Relaxed point defects in PtSO4 (C2/c)

Each is one defect in a periodic cell, named by the atoms that it adds and removes. Nearby atoms may have rearranged, and its site needn't be the most stable one. Unless it was free, the lattice is the bulk crystal's, which may come from another functional.

One Pt vacancy (O40Pt9S10, charge -2), loosely relaxed in r2SCAN:
59
Lattice="5.3047 3.5454 -7.4061 -1.9073 7.0907 7.2189 10.1923 -3.5454 -0.5614" pbc="T T T"
O 13.839 -0.393 -6.451
S 4.815 4.083 -5.655
O 6.038 3.28 -5.285
O 7.919 1.384 -4.611
O 4.461 4.847 -4.411
Pt 12.837 1.711 -4.261
Pt 6.061 1.828 -3.902
O 10.979 2.156 -3.549
O 7.613 5.732 -3.334
O 4.244 2.24 -3.188
O 9.465 3.829 -2.72
O 6.099 0.312 -2.512
O 6.09 7.392 -2.491
S 10.661 3.017 -2.393
O 2.667 3.807 -2.315
S 7.273 -0.516 -2.179
S 7.273 6.569 -2.167
O 11.857 3.829 -2.092
S 3.89 3.003 -1.944
O 8.481 0.281 -1.847
O 8.478 7.373 -1.833
O 5.059 3.933 -1.709
O 10.331 2.201 -1.2
O 6.926 -1.347 -1.003
O 6.934 5.735 -0.996
O 3.538 9.229 -0.864
O 3.607 2.188 -0.824
Pt 11.911 5.308 -0.681
Pt 8.502 1.766 -0.473
Pt 5.091 -1.77 -0.28
Pt 5.072 5.334 -0.271
O 9.985 -2.192 0.07
O 10.055 4.898 0.057
O 6.665 1.345 0.25
O 6.659 8.429 0.26
O 3.26 4.943 0.484
O 8.512 3.258 0.894
O 5.11 -0.284 1.094
S 9.717 4.063 1.227
O 5.134 6.8 1.151
O 1.721 3.299 1.34
S 6.318 0.513 1.426
O 10.9 3.241 1.55
S 6.33 7.613 1.453
S 2.865 4.076 1.645
O 7.492 -0.315 1.757
O 7.525 6.802 1.781
O 4.121 3.303 1.982
O 9.377 4.899 2.395
O 5.973 1.367 2.581
O 2.628 4.978 2.842
Pt 7.549 5.284 3.152
Pt 4.134 1.799 3.312
Pt 0.748 5.319 3.517
O 9.057 2.11 3.623
O 5.711 5.72 3.885
O 7.565 3.785 4.485
S 8.819 3.009 4.822
O -0.229 7.33 5.693

One S vacancy (O40Pt10S9, charge -6, atomic moments summing to 1.7 μB), loosely relaxed in r2SCAN:
59
Lattice="5.3047 3.5454 -7.4061 -1.9073 7.0907 7.2189 10.1923 -3.5454 -0.5614" pbc="T T T"
O 14.274 -0.614 -6.29
O 5.459 3.017 -5.393
O 7.754 1.583 -4.761
Pt 12.979 1.842 -4.192
Pt 9.438 5.289 -4.091
Pt 5.879 1.737 -3.998
O 4.577 5.227 -4.024
O 10.975 2.189 -3.589
O 7.55 5.605 -3.504
O 4.079 2.012 -3.083
O 9.525 3.851 -2.649
O 6.149 7.266 -2.49
O 6.147 0.376 -2.427
S 10.747 3.016 -2.392
S 7.401 6.462 -2.274
S 7.311 -0.524 -2.241
O 2.832 3.895 -2.242
O 11.923 3.871 -2.162
O 8.555 0.24 -2.069
O 8.58 7.304 -2.142
S 3.936 2.936 -1.938
O 5.204 3.591 -1.63
O 10.506 2.19 -1.221
O 7.204 5.63 -1.102
O 7.058 -1.336 -1.041
O 3.497 2.17 -0.757
O 3.721 9.13 -0.784
Pt 8.532 1.748 -0.472
Pt 12.102 5.198 -0.503
O 9.922 -1.963 -0.284
Pt 5.176 5.261 -0.276
Pt 1.503 1.821 -0.156
O 6.486 8.683 0.121
O 10.204 4.889 0.164
O 6.576 1.429 0.381
O 3.084 4.907 0.494
O 8.577 3.357 1.04
O 5.077 6.936 1.017
O 5.115 -0.232 1.323
O 1.578 3.219 1.342
S 6.229 7.819 1.289
S 9.768 4.129 1.36
S 6.298 0.589 1.537
S 2.793 4.033 1.605
O 7.454 7.096 1.624
O 10.937 3.26 1.726
O 7.534 -0.198 1.835
O 3.99 3.184 1.876
O 9.479 5.052 2.463
O 6.044 1.461 2.737
O 2.555 4.821 2.845
Pt 7.47 5.346 3.08
Pt 0.743 5.26 3.593
O 9.093 2.122 3.693
O 5.525 5.707 3.776
O 7.396 3.524 4.565
S 8.671 2.931 4.881
O -0.415 7.455 5.66
Pt 3.17 5.394 6.825

One S vacancy (O40Pt10S9, charge -4), loosely relaxed in r2SCAN:
59
Lattice="5.3047 3.5454 -7.4061 -1.9073 7.0907 7.2189 10.1923 -3.5454 -0.5614" pbc="T T T"
O 14.342 -0.646 -6.294
O 5.504 2.88 -5.42
O 7.77 1.371 -4.672
Pt 12.982 1.866 -4.223
O 4.586 5.279 -4.051
Pt 5.862 1.643 -3.968
O 10.884 2.162 -3.581
O 7.538 5.741 -3.434
O 4.079 2.057 -3.095
O 9.388 3.842 -2.694
O 6.092 0.256 -2.354
S 10.622 3.029 -2.438
O 6.148 7.415 -2.423
O 2.818 3.932 -2.262
O 11.775 3.892 -2.182
S 7.314 6.527 -2.202
S 7.294 -0.548 -2.121
S 3.927 2.993 -1.963
O 8.487 0.303 -1.881
O 8.542 7.282 -1.876
O 5.208 3.7 -1.695
O 10.358 2.233 -1.207
O 7.01 5.649 -1.054
O 7.077 -1.43 -0.957
O 3.653 9.174 -0.876
O 3.575 2.247 -0.753
Pt 8.509 1.804 -0.485
Pt 12.055 5.236 -0.545
Pt 8.572 8.811 -0.447
O 9.949 -1.934 -0.333
Pt 5.134 5.243 -0.331
Pt 1.543 1.878 -0.153
O 10.147 4.967 0.165
O 6.65 1.431 0.281
O 6.653 8.474 0.261
O 3.239 4.952 0.442
O 8.546 3.322 0.906
O 5.115 6.787 1.024
O 5.188 -0.276 1.124
O 1.638 3.353 1.28
S 9.74 4.109 1.285
S 6.271 7.63 1.405
S 6.354 0.571 1.45
O 10.909 3.253 1.615
S 2.872 4.095 1.583
O 7.574 -0.179 1.781
O 7.46 6.825 1.784
O 4.05 3.241 1.875
O 9.377 4.927 2.456
O 5.981 1.421 2.61
O 2.616 4.92 2.796
Pt 7.483 5.286 3.162
Pt 4.091 1.758 3.284
O 9.116 2.211 3.641
Pt 0.773 5.319 3.556
O 5.633 5.732 3.871
O 7.466 3.687 4.481
S 8.729 3.01 4.848
O -0.345 7.479 5.68

One S vacancy (O40Pt10S9, charge -2, atomic moments summing to 1.7 μB), loosely relaxed in r2SCAN:
59
Lattice="5.3047 3.5454 -7.4061 -1.9073 7.0907 7.2189 10.1923 -3.5454 -0.5614" pbc="T T T"
O 14.325 -0.587 -6.319
O 5.489 2.963 -5.423
O 7.759 1.391 -4.729
Pt 12.959 1.856 -4.183
Pt 5.852 1.702 -3.996
O 4.564 5.238 -4.006
O 10.906 2.155 -3.579
O 7.589 5.765 -3.395
O 4.086 2.093 -3.084
O 9.39 3.832 -2.728
O 6.074 0.256 -2.418
S 10.623 3.032 -2.438
O 6.153 7.438 -2.438
O 2.791 3.935 -2.22
O 11.777 3.88 -2.157
S 7.311 6.558 -2.182
S 7.266 -0.534 -2.142
O 8.472 0.292 -1.878
S 3.908 2.993 -1.937
O 8.546 7.309 -1.836
O 5.177 3.719 -1.635
O 10.323 2.231 -1.214
O 7.026 -1.398 -0.954
O 6.982 5.682 -1.035
O 3.632 9.205 -0.886
O 3.544 2.233 -0.736
Pt 8.502 1.777 -0.497
Pt 12.037 5.264 -0.543
Pt 8.583 8.799 -0.451
O 9.963 -1.852 -0.289
Pt 5.148 5.255 -0.312
Pt 1.549 1.89 -0.131
O 10.129 4.967 0.159
O 6.72 8.406 0.231
O 6.668 1.361 0.253
O 3.29 4.926 0.438
O 8.549 3.274 0.872
O 5.126 6.779 1.015
O 5.197 -0.345 1.098
O 1.66 3.368 1.291
S 9.729 4.087 1.261
S 6.365 0.513 1.429
S 6.292 7.607 1.403
O 10.915 3.26 1.605
S 2.904 4.095 1.6
O 7.584 -0.226 1.786
O 7.468 6.8 1.822
O 4.074 3.232 1.904
O 9.33 4.881 2.442
O 5.95 1.361 2.57
O 2.637 4.942 2.792
Pt 7.476 5.265 3.157
Pt 4.098 1.745 3.279
Pt 0.798 5.346 3.546
O 9.144 2.225 3.634
O 5.658 5.715 3.885
O 7.471 3.702 4.457
S 8.739 3.02 4.83
O -0.356 7.509 5.687

One S vacancy (O40Pt10S9, charge -1, atomic moments summing to 2.6 μB), relaxed in r2SCAN:
59
Lattice="5.3047 3.5454 -7.4061 -1.9073 7.0907 7.2189 10.1923 -3.5454 -0.5614" pbc="T T T"
O 14.323 -0.579 -6.338
O 5.492 2.952 -5.404
O 7.733 1.385 -4.724
Pt 12.977 1.843 -4.257
O 4.506 5.16 -4.215
Pt 5.836 1.685 -3.99
O 11 2.182 -3.594
O 7.61 5.739 -3.376
O 4.064 2.084 -3.087
O 9.451 3.825 -2.73
O 6.133 7.404 -2.467
O 6.075 0.268 -2.428
S 10.675 3.027 -2.428
O 2.752 3.944 -2.281
S 7.303 6.545 -2.177
S 7.261 -0.533 -2.148
O 11.834 3.862 -2.119
S 3.861 3.001 -1.961
O 8.473 0.283 -1.87
O 8.522 7.314 -1.822
O 5.123 3.724 -1.653
O 10.353 2.189 -1.241
O 7.001 -1.392 -0.96
O 6.957 5.674 -1.031
O 3.657 9.223 -0.865
O 3.452 2.258 -0.758
Pt 8.523 1.781 -0.505
Pt 12.066 5.264 -0.549
Pt 8.554 8.813 -0.456
Pt 5.117 5.256 -0.315
O 10 -1.91 -0.084
Pt 1.515 1.887 -0.079
O 6.676 1.389 0.241
O 10.166 4.967 0.161
O 6.698 8.412 0.237
O 3.267 4.915 0.445
O 8.57 3.282 0.858
O 5.114 6.768 1.016
O 5.184 -0.314 1.08
O 1.665 3.349 1.334
S 9.746 4.092 1.263
S 6.355 0.537 1.406
S 6.276 7.604 1.405
O 10.933 3.272 1.623
S 2.912 4.095 1.624
O 7.574 -0.228 1.743
O 7.457 6.805 1.825
O 4.083 3.232 1.913
O 9.332 4.894 2.435
O 5.973 1.371 2.567
O 2.641 4.937 2.812
Pt 7.481 5.275 3.161
Pt 4.131 1.758 3.299
O 9.15 2.253 3.647
Pt 0.799 5.349 3.555
O 5.656 5.716 3.882
O 7.487 3.736 4.497
S 8.749 3.034 4.845
O -0.347 7.532 5.717

One interstitial O atom (O41Pt10S10, charge -2), loosely relaxed in r2SCAN:
61
Lattice="5.3047 3.5454 -7.4061 -1.9073 7.0907 7.2189 10.1923 -3.5454 -0.5614" pbc="T T T"
O 13.89 -0.345 -6.516
S 4.879 4.024 -5.656
O 6.092 3.237 -5.327
O 7.922 1.355 -4.594
Pt 12.879 1.845 -4.48
O 4.567 4.888 -4.502
O 11.077 2.426 -3.962
Pt 9.416 5.169 -4.046
Pt 6.082 1.787 -3.893
O 7.592 5.553 -3.277
O 4.246 2.257 -3.196
O 9.477 3.624 -2.719
O 6.069 7.252 -2.556
O 6.035 0.319 -2.516
S 10.745 2.818 -2.544
O 2.753 3.982 -2.436
S 7.255 6.472 -2.167
S 7.26 -0.422 -2.07
S 3.887 3.119 -2.056
O 11.829 3.743 -2.065
O 8.444 7.312 -1.888
O 10.592 1.637 -1.792
O 5.101 3.89 -1.682
O 8.292 0.436 -1.51
O 6.805 -1.402 -1.045
O 3.496 2.31 -0.884
O 6.96 5.701 -0.937
O 3.52 9.208 -0.852
Pt 11.845 5.219 -0.654
Pt 8.374 8.82 -0.524
Pt 5.138 5.273 -0.21
Pt 1.689 1.832 -0.118
O 10.07 -2.236 0
Pt 8.213 2.048 -0.02
O 6.258 1.35 0.093
O 6.556 8.352 0.241
O 10.038 2.63 0.347
O 10.092 5.033 0.28
O 3.3 4.861 0.49
O 4.908 -0.344 1.052
O 8.204 3.554 1.209
S 6.109 0.506 1.285
O 1.685 3.303 1.301
S 9.787 3.923 1.302
O 5.197 6.665 1.26
O 7.357 -0.298 1.475
S 6.355 7.568 1.483
S 2.924 4.038 1.66
O 7.612 6.865 1.798
O 4.055 3.136 1.973
O 5.905 1.329 2.501
O 9.456 4.893 2.563
O 0.972 7.104 2.609
O 2.669 4.882 2.839
Pt 7.673 5.386 3.208
Pt 0.869 5.388 3.618
O 9.195 2.197 3.722
O 5.839 5.91 3.989
O 7.639 3.856 4.548
S 8.801 3.011 4.887
O -0.195 7.348 5.845

One interstitial O atom (O41Pt10S10, charge -1, atomic moments summing to 0.9 μB), loosely relaxed in r2SCAN:
61
Lattice="5.3047 3.5454 -7.4061 -1.9073 7.0907 7.2189 10.1923 -3.5454 -0.5614" pbc="T T T"
O 13.882 -0.373 -6.527
S 4.875 4.002 -5.668
O 6.087 3.212 -5.347
O 7.919 1.381 -4.6
Pt 12.889 1.822 -4.48
O 4.567 4.855 -4.504
O 11.087 2.422 -3.983
Pt 9.415 5.18 -4.032
Pt 6.084 1.794 -3.89
O 7.591 5.553 -3.265
O 4.247 2.245 -3.183
O 9.495 3.624 -2.719
S 10.768 2.825 -2.57
O 6.06 0.348 -2.485
O 6.043 7.234 -2.548
O 2.755 3.972 -2.43
S 7.248 6.47 -2.158
O 11.858 3.752 -2.104
S 7.273 -0.404 -2.047
S 3.889 3.111 -2.044
O 8.426 7.328 -1.883
O 10.626 1.648 -1.807
O 5.103 3.879 -1.662
O 8.328 0.454 -1.498
O 6.823 -1.377 -1.018
O 3.494 2.303 -0.871
O 6.951 5.702 -0.926
O 3.512 9.242 -0.85
Pt 11.867 5.214 -0.686
Pt 8.375 8.837 -0.525
Pt 5.122 5.285 -0.206
Pt 1.689 1.811 -0.117
O 10.059 -2.252 -0.009
Pt 8.273 2.013 -0.004
O 6.337 1.359 0.133
O 10.091 4.901 0.184
O 6.554 8.376 0.229
O 10.033 2.517 0.306
O 3.287 4.866 0.512
O 4.918 -0.312 1.034
S 6.121 0.502 1.32
O 1.679 3.278 1.297
O 8.257 3.496 1.271
O 5.186 6.691 1.252
S 9.781 3.989 1.355
O 7.369 -0.295 1.503
S 6.342 7.596 1.473
S 2.906 4.025 1.666
O 7.604 6.897 1.793
O 4.048 3.145 1.995
O 5.905 1.34 2.516
O 9.454 5.026 2.475
O 0.891 7.062 2.625
O 2.616 4.86 2.85
Pt 7.665 5.441 3.21
Pt 0.81 5.328 3.615
O 9.147 2.195 3.707
O 5.856 5.93 4.009
O 7.63 3.887 4.528
S 8.781 3.03 4.872
O -0.201 7.355 5.803

One interstitial Pt atom (O40Pt11S10, charge +2, atomic moments summing to 1.9 μB), loosely relaxed in r2SCAN:
61
Lattice="5.3047 3.5454 -7.4061 -1.9073 7.0907 7.2189 10.1923 -3.5454 -0.5614" pbc="T T T"
O 13.823 -0.315 -6.452
S 4.84 4.012 -5.593
O 6.043 3.226 -5.29
O 7.908 1.351 -4.626
O 4.528 4.907 -4.428
Pt 12.876 1.774 -4.234
Pt 9.402 5.308 -4.085
Pt 6.079 1.755 -3.883
O 11.033 2.221 -3.548
O 7.564 5.748 -3.383
O 4.232 2.175 -3.171
O 9.469 3.844 -2.683
O 6.098 0.314 -2.463
O 6.04 7.397 -2.512
S 10.69 3.057 -2.381
O 2.662 3.813 -2.347
S 7.291 -0.511 -2.166
S 7.254 6.579 -2.192
O 11.878 3.873 -2.051
S 3.873 3.015 -2.008
O 8.506 0.312 -1.856
O 8.45 7.396 -1.888
O 5.055 3.839 -1.665
O 10.361 2.21 -1.196
O 6.988 -1.338 -0.976
O 6.915 5.742 -1.026
O 3.517 2.183 -0.834
O 3.543 9.288 -0.798
Pt 11.897 5.318 -0.646
Pt 8.541 1.793 -0.48
Pt 8.537 8.835 -0.467
Pt 5.078 5.337 -0.299
Pt 1.684 1.754 -0.139
O 10.039 -2.2 0.073
O 10.059 4.918 0.073
O 6.698 8.442 0.248
O 6.695 1.383 0.256
O 3.222 4.94 0.436
O 8.511 3.273 0.894
O 5.251 -0.353 1.137
O 5.117 6.821 1.072
Pt 9.711 0.131 1.235
O 1.62 3.313 1.208
S 9.707 4.097 1.243
S 6.341 0.576 1.44
S 6.331 7.606 1.416
O 10.899 3.26 1.578
S 2.878 4.113 1.592
O 7.511 6.768 1.74
O 7.612 -0.193 1.846
O 3.988 3.205 1.897
O 9.364 4.904 2.422
O 5.961 1.406 2.587
O 2.527 4.915 2.78
Pt 7.53 5.326 3.146
Pt 0.688 5.329 3.516
O 9.061 2.186 3.679
O 5.701 5.753 3.875
O 7.571 3.861 4.555
S 8.749 3.03 4.871
O -0.205 7.348 5.724

One interstitial Pt atom (O40Pt11S10, charge +1, atomic moments summing to 1 μB), loosely relaxed in r2SCAN:
61
Lattice="5.3047 3.5454 -7.4061 -1.9073 7.0907 7.2189 10.1923 -3.5454 -0.5614" pbc="T T T"
Pt 10.464 1.737 -7.669
O 13.826 -0.363 -6.438
S 4.838 3.98 -5.576
O 6.045 3.192 -5.264
O 7.896 1.333 -4.615
O 4.512 4.84 -4.403
Pt 12.862 1.779 -4.262
Pt 6.061 1.726 -3.868
O 11.017 2.238 -3.585
O 7.577 5.771 -3.376
O 4.218 2.15 -3.145
O 9.469 3.875 -2.721
O 6.063 0.26 -2.473
O 6.098 7.446 -2.466
S 10.676 3.069 -2.412
O 2.654 3.815 -2.366
S 7.281 -0.529 -2.173
S 7.278 6.588 -2.174
O 11.871 3.878 -2.081
S 3.859 3.019 -2.005
O 8.469 0.325 -1.895
O 8.498 7.366 -1.85
O 5.044 3.846 -1.678
O 10.331 2.227 -1.24
O 7 -1.353 -0.973
O 6.926 5.732 -1.022
O 3.503 2.214 -0.815
O 3.546 9.272 -0.793
Pt 11.892 5.305 -0.653
Pt 8.494 1.82 -0.524
Pt 5.079 5.341 -0.31
Pt 1.678 1.771 -0.097
O 10.044 -2.263 0.085
O 10.051 4.916 0.065
O 6.658 1.386 0.233
O 6.711 8.444 0.27
O 3.221 4.956 0.419
O 8.505 3.279 0.881
O 5.233 -0.346 1.137
O 5.117 6.821 1.067
Pt 9.713 0.156 1.244
O 1.627 3.339 1.231
S 9.704 4.085 1.235
S 6.337 0.58 1.422
S 6.33 7.598 1.425
O 10.906 3.274 1.572
S 2.886 4.135 1.591
O 7.504 6.754 1.748
O 7.602 -0.187 1.825
O 4.011 3.23 1.869
O 9.362 4.899 2.417
O 5.958 1.419 2.568
O 2.583 4.948 2.781
Pt 7.529 5.305 3.151
Pt 4.102 1.793 3.296
Pt 0.75 5.372 3.548
O 9.104 2.205 3.702
O 5.694 5.719 3.875
O 7.576 3.85 4.567
S 8.764 3.03 4.889
O -0.211 7.368 5.772

One interstitial S atom (O40Pt10S11, charge +2, atomic moments summing to 1.5 μB), loosely relaxed in r2SCAN:
61
Lattice="5.3047 3.5454 -7.4061 -1.9073 7.0907 7.2189 10.1923 -3.5454 -0.5614" pbc="T T T"
O 13.836 -0.279 -6.567
S 4.845 4.051 -5.635
O 6.03 3.236 -5.295
O 7.891 1.375 -4.629
O 4.464 4.886 -4.467
Pt 12.819 1.698 -4.255
Pt 9.474 5.315 -4.023
Pt 6.063 1.791 -3.895
O 10.986 2.124 -3.519
O 7.623 5.752 -3.359
O 4.228 2.21 -3.179
O 9.444 3.778 -2.684
O 6.051 7.401 -2.567
O 6.092 0.348 -2.477
S 10.672 3.003 -2.378
O 2.708 3.829 -2.259
S 7.259 -0.497 -2.157
S 7.276 6.6 -2.203
O 11.858 3.828 -2.073
S 3.922 3.021 -1.98
O 8.444 7.447 -1.885
O 8.487 0.307 -1.8
O 5.118 3.839 -1.662
O 10.358 2.194 -1.157
O 6.907 -1.332 -0.995
O 6.921 5.797 -1.023
O 3.554 9.298 -0.875
O 3.628 2.158 -0.809
Pt 11.909 5.338 -0.716
Pt 8.545 1.743 -0.386
Pt 5.037 -1.721 -0.308
Pt 5.11 5.335 -0.291
Pt 1.794 1.714 -0.112
O 10.075 4.959 0.029
O 10.127 -2.188 0.057
O 6.606 8.479 0.219
O 6.686 1.361 0.292
O 3.303 4.867 0.472
O 8.517 3.341 0.887
O 5.019 -0.205 1.041
O 5.105 6.816 1.09
S 9.721 0.606 1.238
S 9.721 4.171 1.217
O 1.889 3.118 1.337
S 6.253 0.498 1.435
S 6.298 7.641 1.404
O 10.919 3.342 1.574
S 3.013 4.039 1.648
O 7.38 -0.432 1.71
O 7.509 6.837 1.711
O 4.23 3.324 2.078
O 9.374 5.008 2.372
O 5.989 1.314 2.631
O 2.554 4.897 2.787
Pt 7.546 5.397 3.125
Pt 0.69 5.3 3.424
O 9.066 2.239 3.607
O 5.72 5.788 3.885
O 7.602 3.914 4.512
S 8.771 3.068 4.82
O -0.177 7.366 5.672

One interstitial S atom (O40Pt10S11, charge +1, atomic moments summing to 0.7 μB), loosely relaxed in r2SCAN:
61
Lattice="5.3047 3.5454 -7.4061 -1.9073 7.0907 7.2189 10.1923 -3.5454 -0.5614" pbc="T T T"
O 13.839 -0.287 -6.583
S 4.841 4.046 -5.632
O 6.025 3.224 -5.288
O 7.871 1.367 -4.622
O 4.449 4.855 -4.458
Pt 12.788 1.666 -4.267
Pt 6.042 1.779 -3.895
O 10.965 2.109 -3.532
O 7.672 5.761 -3.327
O 4.214 2.206 -3.171
O 9.437 3.787 -2.731
O 6.09 7.423 -2.561
O 6.057 0.325 -2.493
S 10.652 3.003 -2.399
S 7.238 -0.501 -2.164
O 2.712 3.825 -2.233
S 7.295 6.61 -2.186
O 11.845 3.827 -2.106
S 3.922 3.014 -1.966
O 8.446 0.319 -1.813
O 8.467 7.44 -1.837
O 5.123 3.832 -1.66
O 10.321 2.217 -1.181
O 6.881 -1.336 -1.004
O 6.916 5.799 -1.016
O 3.552 9.302 -0.896
O 3.649 2.144 -0.796
Pt 11.903 5.337 -0.741
Pt 8.503 1.773 -0.417
Pt 5.006 -1.694 -0.304
Pt 5.105 5.325 -0.283
Pt 1.826 1.695 -0.072
O 10.07 4.963 0.013
O 10.141 -2.195 0.071
O 6.576 8.493 0.226
O 6.666 1.335 0.275
O 3.306 4.83 0.485
O 8.516 3.353 0.88
O 4.941 -0.151 1.019
O 5.089 6.814 1.092
S 9.768 0.668 1.203
S 9.722 4.174 1.207
S 6.227 0.472 1.417
O 2.034 3.005 1.44
S 6.279 7.643 1.404
O 10.929 3.377 1.58
O 7.273 -0.53 1.656
S 3.069 4.018 1.692
O 7.495 6.846 1.702
O 4.344 3.402 2.134
O 9.366 5.028 2.354
O 6.018 1.297 2.623
O 2.597 4.893 2.811
Pt 7.536 5.397 3.113
Pt 4.22 1.802 3.385
Pt 0.741 5.341 3.448
O 9.099 2.267 3.598
O 5.706 5.776 3.885
O 7.594 3.915 4.499
S 8.775 3.081 4.804
O -0.193 7.401 5.673

O in place of one Pt atom (O41Pt9S10, charge -2), loosely relaxed in r2SCAN:
60
Lattice="5.3047 3.5454 -7.4061 -1.9073 7.0907 7.2189 10.1923 -3.5454 -0.5614" pbc="T T T"
O 14.043 -0.3 -6.545
S 4.957 4.171 -5.552
O 6.148 3.355 -5.11
O 7.924 1.407 -4.521
Pt 12.809 1.721 -4.257
O 4.464 4.824 -4.291
Pt 9.344 5.315 -4.074
Pt 6.088 1.856 -3.782
O 10.961 2.242 -3.588
O 7.539 5.632 -3.231
O 4.243 2.249 -3.094
O 9.56 3.93 -2.614
O 6.122 0.275 -2.47
O 5.993 7.309 -2.477
S 10.741 3.064 -2.379
O 2.604 3.812 -2.314
S 7.272 -0.597 -2.156
O 11.23 -2.583 -2.137
O 11.977 3.821 -2.099
S 7.186 6.504 -2.092
S 3.811 3.015 -1.88
O 8.503 0.167 -1.826
O 8.376 7.314 -1.76
O 4.951 3.968 -1.59
O 10.417 2.201 -1.215
O 6.899 -1.412 -0.971
O 3.779 9.276 -1.013
O 6.81 5.708 -0.911
O 3.474 2.208 -0.77
Pt 12.155 5.369 -0.751
Pt 8.571 1.724 -0.524
Pt 8.446 8.854 -0.436
Pt 4.961 5.364 -0.148
O 10.32 4.908 0.08
O 6.723 1.367 0.239
O 6.613 8.466 0.33
O 3.119 5.05 0.635
O 8.643 3.298 0.723
O 0.052 1.557 0.871
O 5.105 -0.245 1.043
S 9.811 4.086 1.186
O 5.078 6.855 1.244
S 6.302 0.557 1.408
S 6.304 7.642 1.525
O 10.967 3.251 1.649
O 7.458 -0.269 1.806
O 1.326 3.976 1.812
O 7.478 6.812 1.833
O 3.697 3.148 1.902
S 2.761 4.301 1.871
O 9.331 4.932 2.282
O 5.873 1.451 2.504
O 2.879 5.113 3.119
Pt 7.465 5.153 3.084
O 9.018 2.156 3.302
Pt 0.73 5.282 3.577
O 5.666 5.61 3.922
O 7.478 3.476 4.153
S 8.997 3.146 4.675
O 0.5 6.396 5.158

O in place of one Pt atom (O41Pt9S10, charge -4), loosely relaxed in r2SCAN:
60
Lattice="5.3047 3.5454 -7.4061 -1.9073 7.0907 7.2189 10.1923 -3.5454 -0.5614" pbc="T T T"
O 13.755 -0.257 -6.57
S 4.749 4.177 -5.705
O 5.93 3.324 -5.337
O 7.896 1.476 -4.723
O 4.35 4.913 -4.466
Pt 12.709 1.718 -4.284
Pt 9.044 4.666 -4.187
Pt 6.036 1.88 -3.95
O 10.915 2.16 -3.399
O 4.211 2.309 -3.258
O 7.262 5.302 -3.35
O 6.106 7.296 -2.646
O 6.143 0.381 -2.521
O 2.563 3.783 -2.363
S 7.296 -0.511 -2.263
O 9.622 3.882 -2.284
S 7.191 6.341 -2.312
S 10.752 2.964 -2.159
O 8.493 7.029 -2.13
S 3.835 3.058 -2.001
O 12.018 3.72 -1.938
O 8.497 0.223 -1.815
O 4.927 4.069 -1.802
O 6.937 -1.49 -1.224
O 10.502 2.076 -1.004
O 6.856 5.724 -1.005
O 3.621 2.224 -0.887
O 3.555 9.317 -0.858
Pt 11.956 5.316 -0.656
Pt 8.564 1.715 -0.37
Pt 4.955 5.451 -0.326
O 9.973 -2.072 0.054
O 10.11 4.953 0.12
O 6.598 8.393 0.123
O 6.635 1.428 0.34
O 3.112 5.243 0.407
O 5.103 -0.41 0.719
O 8.623 3.278 1.001
O 5.062 6.857 1.134
S 6.175 0.407 1.306
S 9.781 4.138 1.303
O 1.775 3.568 1.445
S 6.279 7.666 1.357
O 3.083 1.285 1.535
O 7.38 -0.393 1.672
O 11.001 3.404 1.684
S 2.957 4.339 1.653
O 7.478 6.856 1.71
O 4.236 3.744 1.914
O 9.41 5.019 2.434
O 5.653 1.031 2.537
O 2.691 5.264 2.872
Pt 7.548 5.365 3.1
Pt 0.814 5.393 3.54
O 9.074 2.109 3.65
O 5.698 5.862 3.697
O 7.566 3.823 4.429
S 8.819 3.058 4.793
O -0.244 7.409 5.646
Pt 3.168 5.091 6.664

O in place of one Pt atom (O41Pt9S10, charge -1, atomic moments summing to 0.9 μB), loosely relaxed in r2SCAN:
60
Lattice="5.3047 3.5454 -7.4061 -1.9073 7.0907 7.2189 10.1923 -3.5454 -0.5614" pbc="T T T"
O 14.037 -0.297 -6.548
S 4.962 4.17 -5.563
O 6.146 3.347 -5.116
O 7.923 1.39 -4.529
Pt 12.815 1.733 -4.269
O 4.47 4.842 -4.316
Pt 9.328 5.303 -4.08
Pt 6.077 1.843 -3.798
O 10.972 2.252 -3.59
O 7.527 5.598 -3.226
O 4.236 2.247 -3.113
O 9.575 3.942 -2.613
O 6.11 0.263 -2.483
O 5.991 7.298 -2.51
S 10.753 3.069 -2.38
O 2.588 3.805 -2.347
O 11.294 -2.6 -2.163
S 7.266 -0.592 -2.158
O 11.992 3.825 -2.094
S 7.177 6.482 -2.098
S 3.791 3.008 -1.901
O 8.496 0.177 -1.837
O 8.369 7.283 -1.751
O 4.927 3.959 -1.593
O 10.426 2.209 -1.215
O 6.904 -1.421 -0.983
O 3.802 9.277 -1.001
O 6.766 5.702 -0.918
O 3.438 2.195 -0.799
Pt 12.157 5.371 -0.743
Pt 8.581 1.727 -0.528
Pt 8.459 8.832 -0.434
Pt 4.922 5.355 -0.156
O 10.333 4.914 0.083
O 6.727 1.373 0.227
O 6.625 8.435 0.326
O 8.673 3.286 0.745
O 3.077 5.063 0.657
O 0.068 1.534 0.842
O 5.118 -0.253 1.033
S 9.829 4.093 1.19
O 5.056 6.849 1.231
S 6.304 0.563 1.396
S 6.284 7.627 1.517
O 11.001 3.286 1.676
O 7.469 -0.241 1.814
O 1.248 4.048 1.846
O 7.457 6.769 1.822
O 3.601 3.131 1.901
S 2.713 4.306 1.874
O 9.336 4.942 2.287
O 5.858 1.471 2.483
Pt 7.466 5.165 3.086
O 2.839 5.102 3.154
O 9.047 2.208 3.341
Pt 0.766 5.299 3.58
O 5.668 5.617 3.906
O 7.527 3.644 4.251
S 9.12 3.088 4.712
O 0.564 6.323 5.232
